Relaxed structures: R3m NiS(11-20) on R-3m CuAlO2(01-12)

4 cells of NiS(11-20) on 4 of CuAlO2(01-12), with [1-10-1] along [2-1-10]; the film is strained by +2.4% and −4.5% in the plane and +1.3% along its normal. The learned potential PET-MAD placed the film on the substrate, for up to three pairs of terminations. DFT then relaxed up to 6 Å on each side of the interface, with the rest of the substrate held and the rest of the film rigid, and the same atoms of each slab alone.

The interface (32 Al, 32 Cu, 36 Ni, 64 O and 36 S atoms), relaxed in r2SCAN+rVV10:
200
Lattice="-5.6686 0 0 -2.8343 -11.7613 0 0 0 46.08" pbc="T T F"
O -7.087 -8.943 6.854
O -4.253 -8.943 6.854
O -4.253 -3.063 6.854
O -1.418 -3.063 6.854
Cu -7.086 -10.729 7.342
Cu -4.251 -10.729 7.342
Cu -4.251 -4.849 7.342
Cu -1.417 -4.849 7.342
Al -5.669 -7.971 7.418
Al -2.835 -7.971 7.418
Al -5.669 -2.09 7.418
Al -2.835 -2.09 7.418
O -7.087 -6.675 7.763
O -4.252 -6.675 7.763
O -4.252 -0.794 7.763
O -1.418 -0.794 7.763
O -5.67 -8.22 9.251
O -2.835 -8.22 9.251
O -5.67 -2.34 9.251
O -2.835 -2.34 9.251
Cu -5.668 -10.009 9.723
Cu -2.833 -10.009 9.723
Al -7.087 -7.051 9.693
Al -4.253 -7.051 9.693
Cu -5.668 -4.128 9.723
Cu -2.833 -4.128 9.723
Al -4.253 -1.17 9.693
Al -1.418 -1.17 9.693
O -5.669 -5.908 10.201
O -2.835 -5.908 10.201
O -5.669 -0.027 10.201
O -2.835 -0.027 10.201
O -7.086 -7.507 11.549
O -4.252 -7.507 11.549
O -4.252 -1.626 11.549
O -1.417 -1.626 11.549
Cu -7.086 -9.296 12.059
Cu -4.252 -9.296 12.059
Al -5.669 -6.355 12.059
Al -2.834 -6.355 12.059
Cu -4.252 -3.415 12.059
Cu -1.417 -3.415 12.059
Al -5.669 -0.475 12.059
Al -2.834 -0.475 12.059
O -7.086 -11.084 12.577
O -4.252 -11.084 12.577
O -4.252 -5.204 12.577
O -1.417 -5.204 12.577
O -5.669 -6.824 13.898
O -2.834 -6.824 13.898
O -5.669 -0.944 13.898
O -2.834 -0.944 13.898
Al -7.086 -11.553 14.416
Al -4.252 -11.553 14.416
Cu -5.669 -8.613 14.416
Cu -2.834 -8.613 14.416
Al -4.252 -5.672 14.416
Al -1.417 -5.672 14.416
Cu -5.669 -2.732 14.416
Cu -2.834 -2.732 14.416
O -5.669 -10.401 14.934
O -2.834 -10.401 14.934
O -5.669 -4.521 14.934
O -2.834 -4.521 14.934
O -7.086 -6.141 16.256
O -4.252 -6.141 16.256
O -4.252 -0.261 16.256
O -1.417 -0.261 16.256
Al -5.669 -10.87 16.774
Al -2.834 -10.87 16.774
Cu -7.086 -7.93 16.774
Cu -4.252 -7.93 16.774
Al -5.669 -4.989 16.774
Al -2.834 -4.989 16.774
Cu -4.252 -2.049 16.774
Cu -1.417 -2.049 16.774
O -7.086 -9.718 17.292
O -4.252 -9.718 17.292
O -4.252 -3.838 17.292
O -1.417 -3.838 17.292
O -5.669 -11.339 18.613
O -2.834 -11.339 18.613
O -5.669 -5.458 18.613
O -2.834 -5.458 18.613
Al -7.086 -10.187 19.132
Al -4.252 -10.187 19.132
Cu -5.669 -7.247 19.132
Cu -2.834 -7.247 19.132
Al -4.252 -4.306 19.132
Al -1.417 -4.306 19.132
Cu -5.669 -1.366 19.132
Cu -2.834 -1.366 19.132
O -5.662 -9.037 19.634
O -2.836 -9.035 19.642
O -5.674 -3.156 19.641
O -2.836 -3.152 19.645
O -7.079 -10.633 20.987
O -4.247 -10.641 20.99
O -4.257 -4.756 20.993
O -1.426 -4.75 20.993
Cu -7.088 -6.534 21.443
Al -5.654 -9.485 21.484
Al -2.833 -9.486 21.498
Cu -4.248 -6.541 21.472
Al -5.683 -3.614 21.498
Al -2.841 -3.593 21.492
Cu -1.412 -0.659 21.476
Cu -4.263 -0.647 21.459
O -7.062 -8.321 21.902
O -4.284 -2.435 21.922
O -4.257 -8.327 21.956
O -1.409 -2.44 21.974
O -2.806 -9.885 23.393
O -5.663 -9.842 23.413
O -5.677 -3.993 23.427
O -2.868 -3.964 23.385
Al -7.062 -8.586 23.72
Al -4.258 -2.71 23.737
Al -4.243 -8.612 23.833
Cu -2.853 -5.757 23.847
Al -1.452 -2.734 23.833
Cu -5.703 -11.634 23.865
Cu -8.45 -11.676 23.958
Cu -5.682 -5.785 23.961
O -2.803 -7.555 24.093
O -2.879 -1.654 24.187
O -5.683 -7.591 24.373
O -5.645 -1.75 24.409
S -3.446 -8.982 26.347
S -1.907 -3.159 26.319
S -1.365 -0.043 26.349
S -2.767 -5.962 26.372
Ni -5.751 -1.922 26.666
Ni -7.926 -10.811 26.761
Ni -7.203 -7.819 26.774
Ni -6.467 -4.988 26.774
S -6.416 -9.604 27.811
S -4.963 -3.727 27.768
S -4.261 -0.787 27.839
S -5.697 -6.683 27.926
Ni -2.154 -1.49 27.944
Ni -4.314 -10.283 27.999
Ni -3.609 -7.373 27.999
Ni -2.868 -4.421 27.999
Ni -7.846 -10.751 29.229
Ni -7.157 -7.836 29.243
Ni -6.408 -4.856 29.232
Ni -5.71 -1.948 29.158
S -1.331 -0.191 29.544
S -3.457 -9.012 29.594
S -2.759 -6.067 29.558
S -2.031 -3.118 29.569
S -6.631 -10.448 31.108
S -5.939 -7.507 31.125
S -5.213 -4.563 31.108
S -4.518 -1.626 31.102
Ni -4.624 -9.247 31.477
Ni -3.916 -6.307 31.477
Ni -3.207 -3.366 31.477
Ni -2.498 -0.426 31.477
Ni -7.474 -11.752 32.732
S -3.89 -10.997 32.734
Ni -6.765 -8.811 32.732
S -3.182 -8.057 32.734
Ni -6.057 -5.871 32.732
S -2.473 -5.117 32.734
Ni -5.348 -2.931 32.732
S -1.764 -2.176 32.734
Ni -4.623 -9.245 33.99
Ni -3.915 -6.304 33.99
Ni -3.206 -3.364 33.99
Ni -2.498 -0.424 33.99
S -6.64 -10.444 34.352
S -5.932 -7.504 34.352
S -5.223 -4.564 34.352
S -4.515 -1.624 34.352
S -3.463 -8.961 35.931
S -2.755 -6.021 35.931
S -2.046 -3.081 35.931
S -1.338 -0.141 35.931
Ni -7.831 -10.704 36.225
Ni -7.123 -7.764 36.225
Ni -6.414 -4.823 36.225
Ni -5.705 -1.883 36.225
Ni -4.276 -10.259 37.534
Ni -3.567 -7.319 37.534
Ni -2.859 -4.378 37.534
Ni -2.15 -1.438 37.534
S -6.368 -9.574 37.602
S -5.659 -6.634 37.602
S -4.951 -3.694 37.602
S -4.242 -0.753 37.602
Ni -7.869 -10.763 38.677
Ni -7.161 -7.822 38.677
Ni -6.452 -4.882 38.677
Ni -5.744 -1.942 38.677
S -3.342 -8.924 39.229
S -2.634 -5.984 39.229
S -1.925 -3.043 39.229
S -1.216 -0.103 39.229

The strained slab of R3m NiS(11-20) alone (36 Ni and 36 S atoms), relaxed in r2SCAN+rVV10:
72
Lattice="-5.6686 0 0 -2.8343 -11.7613 0 0 0 26.88" pbc="T T F"
S -3.415 -8.965 6.976
S -2.704 -6.025 6.976
S -1.998 -3.084 6.976
S -1.287 -0.145 6.976
Ni -7.931 -10.799 7.489
Ni -7.223 -7.861 7.489
Ni -6.514 -4.918 7.489
Ni -5.806 -1.98 7.489
S -6.419 -9.62 8.555
S -5.71 -6.68 8.553
S -5.001 -3.739 8.555
S -4.293 -0.799 8.553
Ni -4.317 -10.312 8.674
Ni -3.608 -7.371 8.674
Ni -2.9 -4.431 8.674
Ni -2.191 -1.49 8.674
Ni -7.88 -10.767 9.945
Ni -7.171 -7.826 9.944
Ni -6.463 -4.886 9.945
Ni -5.754 -1.945 9.944
S -3.49 -9.014 10.261
S -2.781 -6.074 10.261
S -2.073 -3.133 10.261
S -1.364 -0.193 10.262
S -6.663 -10.458 11.824
S -5.954 -7.517 11.823
S -5.246 -4.577 11.824
S -4.537 -1.637 11.823
Ni -4.648 -9.26 12.184
Ni -3.94 -6.32 12.184
Ni -3.231 -3.379 12.184
Ni -2.522 -0.439 12.184
S -3.914 -11.01 13.441
Ni -6.789 -8.824 13.439
S -3.206 -8.07 13.441
Ni -6.08 -5.884 13.439
S -2.497 -5.13 13.441
Ni -5.372 -2.944 13.439
S -1.788 -2.189 13.441
Ni -4.663 -0.003 13.439
Ni -4.647 -9.258 14.697
Ni -3.939 -6.317 14.697
Ni -3.23 -3.377 14.697
Ni -2.522 -0.437 14.697
S -6.664 -10.457 15.059
S -5.956 -7.517 15.059
S -5.247 -4.577 15.059
S -4.539 -1.637 15.059
S -3.487 -8.974 16.638
S -2.779 -6.034 16.638
S -2.07 -3.094 16.638
S -1.362 -0.153 16.638
Ni -7.855 -10.717 16.932
Ni -7.146 -7.777 16.932
Ni -6.438 -4.836 16.932
Ni -5.729 -1.896 16.932
Ni -4.3 -10.272 18.241
Ni -3.591 -7.332 18.241
Ni -2.883 -4.391 18.241
Ni -2.174 -1.451 18.241
S -6.392 -9.587 18.309
S -5.683 -6.647 18.309
S -4.975 -3.707 18.309
S -4.266 -0.766 18.309
Ni -7.893 -10.776 19.384
Ni -7.185 -7.835 19.384
Ni -6.476 -4.895 19.384
Ni -5.768 -1.955 19.384
S -3.366 -8.937 19.936
S -2.658 -5.997 19.936
S -1.949 -3.056 19.936
S -1.24 -0.116 19.936

The interface (32 Al, 32 Cu, 36 Ni, 64 O and 36 S atoms), relaxed in r2SCAN+rVV10:
200
Lattice="-5.6686 0 0 -2.8343 -11.7613 0 0 0 46.08" pbc="T T F"
O -7.087 -8.943 6.91
O -4.253 -8.943 6.91
O -4.253 -3.063 6.91
O -1.418 -3.063 6.91
Cu -7.086 -10.729 7.398
Cu -4.251 -10.729 7.398
Cu -4.251 -4.849 7.398
Cu -1.417 -4.849 7.398
Al -5.669 -7.971 7.474
Al -2.835 -7.971 7.474
Al -5.669 -2.09 7.474
Al -2.835 -2.09 7.474
O -7.087 -6.675 7.819
O -4.252 -6.675 7.819
O -4.252 -0.794 7.819
O -1.418 -0.794 7.819
O -5.67 -8.22 9.307
O -2.835 -8.22 9.307
O -5.67 -2.34 9.307
O -2.835 -2.34 9.307
Al -7.087 -7.051 9.749
Al -4.253 -7.051 9.749
Al -4.253 -1.17 9.749
Al -1.418 -1.17 9.749
Cu -5.668 -10.009 9.779
Cu -2.833 -10.009 9.779
Cu -5.668 -4.128 9.779
Cu -2.833 -4.128 9.779
O -5.669 -5.908 10.257
O -2.835 -5.908 10.257
O -5.669 -0.027 10.257
O -2.835 -0.027 10.257
O -7.086 -7.507 11.605
O -4.252 -7.507 11.605
O -4.252 -1.626 11.605
O -1.417 -1.626 11.605
Cu -7.086 -9.296 12.115
Cu -4.252 -9.296 12.115
Al -5.669 -6.355 12.115
Al -2.834 -6.355 12.115
Cu -4.252 -3.415 12.115
Cu -1.417 -3.415 12.115
Al -5.669 -0.475 12.115
Al -2.834 -0.475 12.115
O -7.086 -11.084 12.633
O -4.252 -11.084 12.633
O -4.252 -5.204 12.633
O -1.417 -5.204 12.633
O -5.669 -6.824 13.954
O -2.834 -6.824 13.954
O -5.669 -0.944 13.954
O -2.834 -0.944 13.954
Al -7.086 -11.553 14.472
Al -4.252 -11.553 14.472
Cu -5.669 -8.613 14.472
Cu -2.834 -8.613 14.472
Al -4.252 -5.672 14.472
Al -1.417 -5.672 14.472
Cu -5.669 -2.732 14.472
Cu -2.834 -2.732 14.472
O -5.669 -10.401 14.99
O -2.834 -10.401 14.99
O -5.669 -4.521 14.99
O -2.834 -4.521 14.99
O -7.086 -6.141 16.312
O -4.252 -6.141 16.312
O -4.252 -0.261 16.312
O -1.417 -0.261 16.312
Al -5.669 -10.87 16.83
Al -2.834 -10.87 16.83
Cu -7.086 -7.93 16.83
Cu -4.252 -7.93 16.83
Al -5.669 -4.989 16.83
Al -2.834 -4.989 16.83
Cu -4.252 -2.049 16.83
Cu -1.417 -2.049 16.83
O -7.086 -9.718 17.348
O -4.252 -9.718 17.348
O -4.252 -3.838 17.348
O -1.417 -3.838 17.348
O -5.669 -11.339 18.669
O -2.834 -11.339 18.669
O -5.669 -5.458 18.669
O -2.834 -5.458 18.669
Al -7.086 -10.187 19.188
Al -4.252 -10.187 19.188
Cu -5.669 -7.247 19.188
Cu -2.834 -7.247 19.188
Al -4.252 -4.306 19.188
Al -1.417 -4.306 19.188
Cu -5.669 -1.366 19.188
Cu -2.834 -1.366 19.188
O -5.666 -9.034 19.696
O -2.837 -9.037 19.694
O -5.665 -3.154 19.693
O -2.84 -3.152 19.704
O -7.082 -10.641 21.045
O -4.255 -10.635 21.044
O -1.415 -4.746 21.046
O -4.252 -4.757 21.05
Al -5.662 -9.476 21.543
Al -2.841 -9.495 21.548
Cu -7.097 -6.527 21.52
Cu -4.242 -6.543 21.536
Al -5.66 -3.601 21.541
Cu -4.254 -0.657 21.548
Cu -1.413 -0.652 21.502
Al -2.844 -3.599 21.552
O -7.099 -8.325 21.959
O -4.236 -8.329 22.026
O -4.275 -2.444 22.037
O -1.398 -2.436 21.971
O -2.814 -4.006 23.44
O -5.684 -9.852 23.453
O -2.825 -9.894 23.458
O -5.677 -3.955 23.487
Al -7.074 -8.598 23.77
Al -1.432 -2.731 23.778
Cu -5.671 -11.644 23.911
Al -4.269 -8.618 23.902
Cu -5.699 -5.759 23.894
Cu -2.776 -5.824 23.925
Al -4.242 -2.768 23.918
Cu -2.825 -11.686 23.955
O -5.704 -7.533 24.218
O -2.826 -1.686 24.159
O -2.785 -7.645 24.393
O -5.724 -1.728 24.5
S -3.883 -5.735 26.148
S -2.119 -0.062 26.291
S -4.645 -8.816 26.448
S -3.662 -2.878 26.466
Ni -5.978 -1.383 26.482
Ni -2.741 -7.557 26.804
Ni -2.215 -4.461 26.942
Ni -3.337 -10.507 26.992
Ni -5.735 -10.272 27.637
Ni -4.955 -6.906 27.646
Ni -3.508 -1.007 27.612
Ni -4.569 -4.38 27.679
S -6.385 -3.244 27.799
S -7.009 -6.279 27.867
S -7.62 -9.224 27.973
S -5.419 -0.364 28.177
S -4.176 -7.222 29.634
S -2.7 -1.343 29.608
S -4.894 -10.181 29.671
S -3.534 -4.29 29.654
Ni -1.515 -3.2 29.935
Ni -2.92 -9.07 29.998
Ni -2.22 -6.123 29.975
Ni -0.788 -0.258 30.055
Ni -5.743 -11.533 31.248
S -7.822 -10.803 31.247
Ni -5.045 -8.578 31.233
S -7.124 -7.859 31.205
Ni -4.325 -5.655 31.247
S -6.42 -4.928 31.18
Ni -3.608 -2.693 31.225
S -5.704 -2.017 31.216
Ni -2.892 -9.042 32.485
Ni -2.183 -6.102 32.485
Ni -1.475 -3.161 32.485
Ni -0.766 -0.221 32.485
S -4.909 -10.242 32.846
S -4.2 -7.302 32.846
S -3.492 -4.361 32.846
S -2.783 -1.421 32.846
S -8.097 -11.713 34.404
S -7.389 -8.773 34.404
S -6.68 -5.833 34.404
S -5.971 -2.892 34.404
Ni -6.093 -10.532 34.772
Ni -5.384 -7.591 34.772
Ni -4.675 -4.651 34.772
Ni -3.967 -1.711 34.772
Ni -2.535 -10.056 36.009
S -4.646 -9.365 35.989
Ni -1.827 -7.115 36.009
S -3.938 -6.425 35.989
Ni -1.118 -4.175 36.009
S -3.229 -3.484 35.989
Ni -0.41 -1.235 36.009
S -2.521 -0.544 35.989
Ni -6.035 -10.589 37.293
Ni -5.327 -7.649 37.293
Ni -4.618 -4.708 37.293
Ni -3.909 -1.768 37.293
S -8.055 -11.611 37.693
S -7.346 -8.671 37.693
S -6.637 -5.73 37.693
S -5.929 -2.79 37.693
Ni -3.369 -9.787 38.639
Ni -2.661 -6.847 38.639
Ni -1.952 -3.906 38.639
Ni -1.244 -0.966 38.639
S -5.036 -10.928 39.264
S -4.327 -7.988 39.264
S -3.619 -5.048 39.264
S -2.91 -2.107 39.264

The strained slab of R3m NiS(11-20) alone (36 Ni and 36 S atoms), relaxed in r2SCAN+rVV10:
72
Lattice="-5.6686 0 0 -2.8343 -11.7613 0 0 0 26.88" pbc="T T F"
S -5.072 -11.555 6.865
S -3.654 -5.674 6.865
S -4.781 -8.507 7.205
S -3.364 -2.626 7.205
Ni -3.441 -10.297 7.718
Ni -2.775 -7.556 7.734
Ni -2.024 -4.416 7.718
Ni -1.358 -1.676 7.734
Ni -5.729 -10.082 8.39
Ni -4.915 -6.65 8.395
Ni -4.312 -4.201 8.39
Ni -3.498 -0.769 8.395
S -7.004 -6.246 8.688
S -5.587 -0.365 8.689
S -7.636 -9.223 8.785
S -6.219 -3.342 8.785
S -4.89 -10.098 10.424
S -4.19 -7.113 10.413
S -3.473 -4.218 10.424
S -2.773 -1.232 10.413
Ni -2.934 -9.003 10.773
Ni -2.215 -6.061 10.774
Ni -1.517 -3.122 10.773
Ni -0.798 -0.18 10.774
Ni -5.749 -11.444 12.025
S -7.84 -10.739 12.002
Ni -5.046 -8.497 11.995
S -7.13 -7.798 11.984
Ni -4.332 -5.564 12.025
S -6.423 -4.859 12.002
Ni -3.629 -2.616 11.995
S -5.713 -1.917 11.984
Ni -2.9 -8.966 13.262
Ni -2.191 -6.026 13.262
Ni -1.483 -3.086 13.262
Ni -0.774 -0.145 13.262
S -4.917 -10.166 13.624
S -4.208 -7.226 13.624
S -3.5 -4.285 13.624
S -2.791 -1.345 13.624
S -8.105 -11.637 15.182
S -7.397 -8.697 15.182
S -6.688 -5.757 15.182
S -5.979 -2.817 15.182
Ni -6.101 -10.456 15.549
Ni -5.392 -7.516 15.549
Ni -4.683 -4.575 15.549
Ni -3.975 -1.635 15.549
Ni -2.543 -9.98 16.787
S -4.654 -9.289 16.767
Ni -1.835 -7.039 16.787
S -3.946 -6.349 16.767
Ni -1.126 -4.099 16.787
S -3.237 -3.408 16.767
Ni -0.418 -1.159 16.787
S -2.529 -0.468 16.767
Ni -6.043 -10.513 18.07
Ni -5.335 -7.573 18.07
Ni -4.626 -4.633 18.07
Ni -3.917 -1.692 18.07
S -8.062 -11.535 18.47
S -7.354 -8.595 18.47
S -6.645 -5.654 18.47
S -5.937 -2.714 18.47
Ni -3.377 -9.711 19.416
Ni -2.669 -6.771 19.416
Ni -1.96 -3.83 19.416
Ni -1.252 -0.89 19.416
S -5.044 -10.852 20.041
S -4.335 -7.912 20.041
S -3.627 -4.972 20.041
S -2.918 -2.032 20.041

The interface (32 Al, 32 Cu, 36 Ni, 64 O and 36 S atoms), relaxed in r2SCAN+rVV10:
200
Lattice="-5.6686 0 0 -2.8343 -11.7613 0 0 0 46.08" pbc="T T F"
O -7.087 -8.943 6.776
O -4.253 -8.943 6.776
O -4.253 -3.063 6.776
O -1.418 -3.063 6.776
Cu -7.086 -10.729 7.264
Cu -4.251 -10.729 7.264
Al -5.669 -7.971 7.341
Al -2.835 -7.971 7.341
Cu -4.251 -4.849 7.264
Cu -1.417 -4.849 7.264
Al -5.669 -2.09 7.341
Al -2.835 -2.09 7.341
O -7.087 -6.675 7.686
O -4.252 -6.675 7.686
O -4.252 -0.794 7.686
O -1.418 -0.794 7.686
O -5.67 -8.22 9.174
O -2.835 -8.22 9.174
O -5.67 -2.34 9.174
O -2.835 -2.34 9.174
Cu -5.668 -10.009 9.645
Cu -2.833 -10.009 9.645
Al -7.087 -7.051 9.615
Al -4.253 -7.051 9.615
Cu -5.668 -4.128 9.645
Cu -2.833 -4.128 9.645
Al -4.253 -1.17 9.615
Al -1.418 -1.17 9.615
O -5.669 -5.908 10.123
O -2.835 -5.908 10.123
O -5.669 -0.027 10.123
O -2.835 -0.027 10.123
O -7.086 -7.507 11.471
O -4.252 -7.507 11.471
O -4.252 -1.626 11.471
O -1.417 -1.626 11.471
Cu -7.086 -9.296 11.981
Cu -4.252 -9.296 11.981
Al -5.669 -6.355 11.981
Al -2.834 -6.355 11.981
Cu -4.252 -3.415 11.981
Cu -1.417 -3.415 11.981
Al -5.669 -0.475 11.981
Al -2.834 -0.475 11.981
O -7.086 -11.084 12.499
O -4.252 -11.084 12.499
O -4.252 -5.204 12.499
O -1.417 -5.204 12.499
O -5.669 -6.824 13.82
O -2.834 -6.824 13.82
O -5.669 -0.944 13.82
O -2.834 -0.944 13.82
Al -7.086 -11.553 14.339
Al -4.252 -11.553 14.339
Cu -5.669 -8.613 14.339
Cu -2.834 -8.613 14.339
Al -4.252 -5.672 14.339
Al -1.417 -5.672 14.339
Cu -5.669 -2.732 14.339
Cu -2.834 -2.732 14.339
O -5.669 -10.401 14.857
O -2.834 -10.401 14.857
O -5.669 -4.521 14.857
O -2.834 -4.521 14.857
O -7.086 -6.141 16.178
O -4.252 -6.141 16.178
O -4.252 -0.261 16.178
O -1.417 -0.261 16.178
Al -5.669 -10.87 16.696
Al -2.834 -10.87 16.696
Cu -7.086 -7.93 16.696
Cu -4.252 -7.93 16.696
Al -5.669 -4.989 16.696
Al -2.834 -4.989 16.696
Cu -4.252 -2.049 16.696
Cu -1.417 -2.049 16.696
O -7.086 -9.718 17.215
O -4.252 -9.718 17.215
O -4.252 -3.838 17.215
O -1.417 -3.838 17.215
O -5.669 -11.339 18.536
O -2.834 -11.339 18.536
O -5.669 -5.458 18.536
O -2.834 -5.458 18.536
Al -7.086 -10.187 19.054
Al -4.252 -10.187 19.054
Cu -5.669 -7.247 19.054
Cu -2.834 -7.247 19.054
Al -4.252 -4.306 19.054
Al -1.417 -4.306 19.054
Cu -5.669 -1.366 19.054
Cu -2.834 -1.366 19.054
O -5.663 -9.035 19.559
O -2.827 -9.038 19.554
O -5.678 -3.154 19.557
O -2.837 -3.155 19.563
O -7.069 -10.627 20.912
O -4.24 -10.634 20.915
O -4.266 -4.744 20.915
O -1.427 -4.748 20.918
Al -5.65 -9.472 21.413
Al -2.811 -9.483 21.406
Cu -7.087 -6.532 21.374
Cu -4.238 -6.526 21.366
Al -5.694 -3.59 21.411
Al -2.847 -3.6 21.424
Cu -1.426 -0.654 21.387
Cu -4.252 -0.646 21.362
O -4.211 -8.316 21.823
O -4.279 -2.43 21.825
O -7.074 -8.316 21.852
O -1.438 -2.436 21.878
O -5.631 -9.823 23.334
O -2.802 -9.841 23.332
O -2.877 -3.976 23.34
O -5.69 -3.925 23.346
Al -4.295 -2.665 23.645
Al -7.041 -8.557 23.709
Al -4.199 -8.553 23.65
Cu -2.825 -11.637 23.776
Cu -2.838 -5.779 23.822
Cu -5.656 -5.709 23.813
Al -1.461 -2.698 23.755
Cu -5.678 -11.61 23.856
O -5.602 -7.5 24.013
O -2.902 -1.659 24.093
O -5.685 -1.647 24.217
O -2.801 -7.579 24.254
S -5.218 -11.644 26.324
S -6.684 -5.789 26.319
S -1.657 -2.915 26.344
S -6.05 -8.767 26.408
Ni -0.618 -1.032 26.739
Ni -4.986 -6.942 26.9
Ni -4.291 -9.833 26.963
Ni -5.647 -4.037 26.984
S -8.255 -10.997 27.866
S -3.301 -8.033 27.941
S -3.971 -5.128 27.924
S -4.693 -2.154 27.872
Ni -1.979 -6.123 28.328
Ni -2.704 -3.204 28.307
Ni -3.384 -0.232 28.307
Ni -6.979 -9.098 28.365
S -2.006 -1.468 29.55
S -5.557 -10.303 29.608
Ni -3.477 -9.6 29.611
S -6.262 -7.351 29.583
Ni -4.166 -6.657 29.61
S -1.293 -4.406 29.585
Ni -4.877 -3.706 29.588
Ni -5.58 -0.774 29.567
Ni -7.01 -9.129 30.837
Ni -2.035 -6.188 30.827
Ni -2.747 -3.236 30.812
Ni -3.448 -0.325 30.814
S -2.631 -10.884 31.175
S -3.339 -7.931 31.192
S -4.05 -4.986 31.177
S -4.766 -2.05 31.164
S -5.828 -9.401 32.731
S -6.536 -6.461 32.731
S -1.576 -3.52 32.731
S -2.285 -0.58 32.731
Ni -3.812 -10.6 33.094
Ni -4.52 -7.659 33.094
Ni -5.229 -4.719 33.094
Ni -5.937 -1.779 33.094
Ni -5.952 -11.035 34.349
Ni -6.661 -8.095 34.349
Ni -1.701 -5.155 34.349
Ni -2.41 -2.214 34.349
S -3.078 -8.85 34.351
S -3.786 -5.909 34.351
S -4.495 -2.969 34.351
S -5.203 -0.029 34.351
Ni -3.817 -10.597 35.592
Ni -4.526 -7.656 35.592
Ni -5.234 -4.716 35.592
Ni -5.943 -1.776 35.592
S -5.836 -9.408 35.977
S -6.545 -6.468 35.977
S -1.585 -3.527 35.977
S -2.293 -0.587 35.977
S -2.62 -10.806 37.51
S -3.329 -7.866 37.51
S -4.037 -4.926 37.51
S -4.746 -1.986 37.51
Ni -7.027 -9.108 38.082
Ni -2.068 -6.167 38.082
Ni -2.776 -3.227 38.082
Ni -3.485 -0.287 38.082
Ni -3.859 -9.57 38.681
Ni -4.568 -6.63 38.681
Ni -5.277 -3.689 38.681
Ni -0.316 -0.749 38.681
S -5.719 -10.357 39.318
S -6.428 -7.417 39.318
S -1.468 -4.477 39.318
S -2.176 -1.536 39.318

The strained slab of R3m NiS(11-20) alone (36 Ni and 36 S atoms), relaxed in r2SCAN+rVV10:
72
Lattice="-5.6686 0 0 -2.8343 -11.7613 0 0 0 26.88" pbc="T T F"
S -5.304 -11.669 6.93
S -6.012 -8.729 6.93
S -6.721 -5.789 6.93
S -1.761 -2.848 6.93
Ni -4.362 -9.874 7.641
Ni -5.072 -6.933 7.643
Ni -5.779 -3.993 7.641
Ni -0.82 -1.052 7.642
S -8.266 -10.956 8.547
S -3.306 -8.016 8.546
S -4.014 -5.076 8.547
S -4.723 -2.136 8.546
Ni -6.954 -9.039 8.942
Ni -1.994 -6.099 8.942
Ni -2.702 -3.158 8.942
Ni -3.411 -0.218 8.942
S -5.547 -10.258 10.191
Ni -3.457 -9.563 10.232
S -6.256 -7.317 10.191
Ni -4.165 -6.623 10.232
S -1.295 -4.377 10.191
Ni -4.874 -3.683 10.232
S -2.004 -1.437 10.191
Ni -5.582 -0.743 10.232
Ni -6.988 -9.102 11.441
Ni -2.028 -6.161 11.441
Ni -2.736 -3.222 11.441
Ni -3.445 -0.281 11.441
S -2.631 -10.845 11.807
S -3.34 -7.904 11.807
S -4.049 -4.964 11.807
S -4.757 -2.024 11.807
S -5.829 -9.377 13.357
S -6.538 -6.437 13.357
S -1.578 -3.497 13.357
S -2.287 -0.556 13.357
Ni -3.814 -10.576 13.719
Ni -4.522 -7.636 13.719
Ni -5.231 -4.696 13.719
Ni -5.939 -1.755 13.719
Ni -5.954 -11.012 14.974
S -3.08 -8.826 14.976
Ni -6.663 -8.072 14.974
S -3.788 -5.886 14.976
Ni -1.703 -5.131 14.974
S -4.497 -2.945 14.976
Ni -2.412 -2.191 14.974
S -5.205 -0.005 14.976
Ni -3.819 -10.573 16.218
Ni -4.527 -7.633 16.218
Ni -5.236 -4.692 16.218
Ni -5.945 -1.752 16.218
S -5.838 -9.385 16.602
S -6.547 -6.444 16.602
S -1.587 -3.504 16.602
S -2.295 -0.564 16.602
S -2.622 -10.783 18.136
S -3.331 -7.843 18.136
S -4.039 -4.902 18.136
S -4.748 -1.962 18.136
Ni -7.029 -9.084 18.708
Ni -2.069 -6.144 18.708
Ni -2.778 -3.204 18.708
Ni -3.486 -0.263 18.708
Ni -3.861 -9.546 19.307
Ni -4.57 -6.606 19.307
Ni -5.278 -3.666 19.307
Ni -0.318 -0.725 19.307
S -5.721 -10.334 19.943
S -6.43 -7.394 19.943
S -1.47 -4.453 19.943
S -2.178 -1.513 19.943
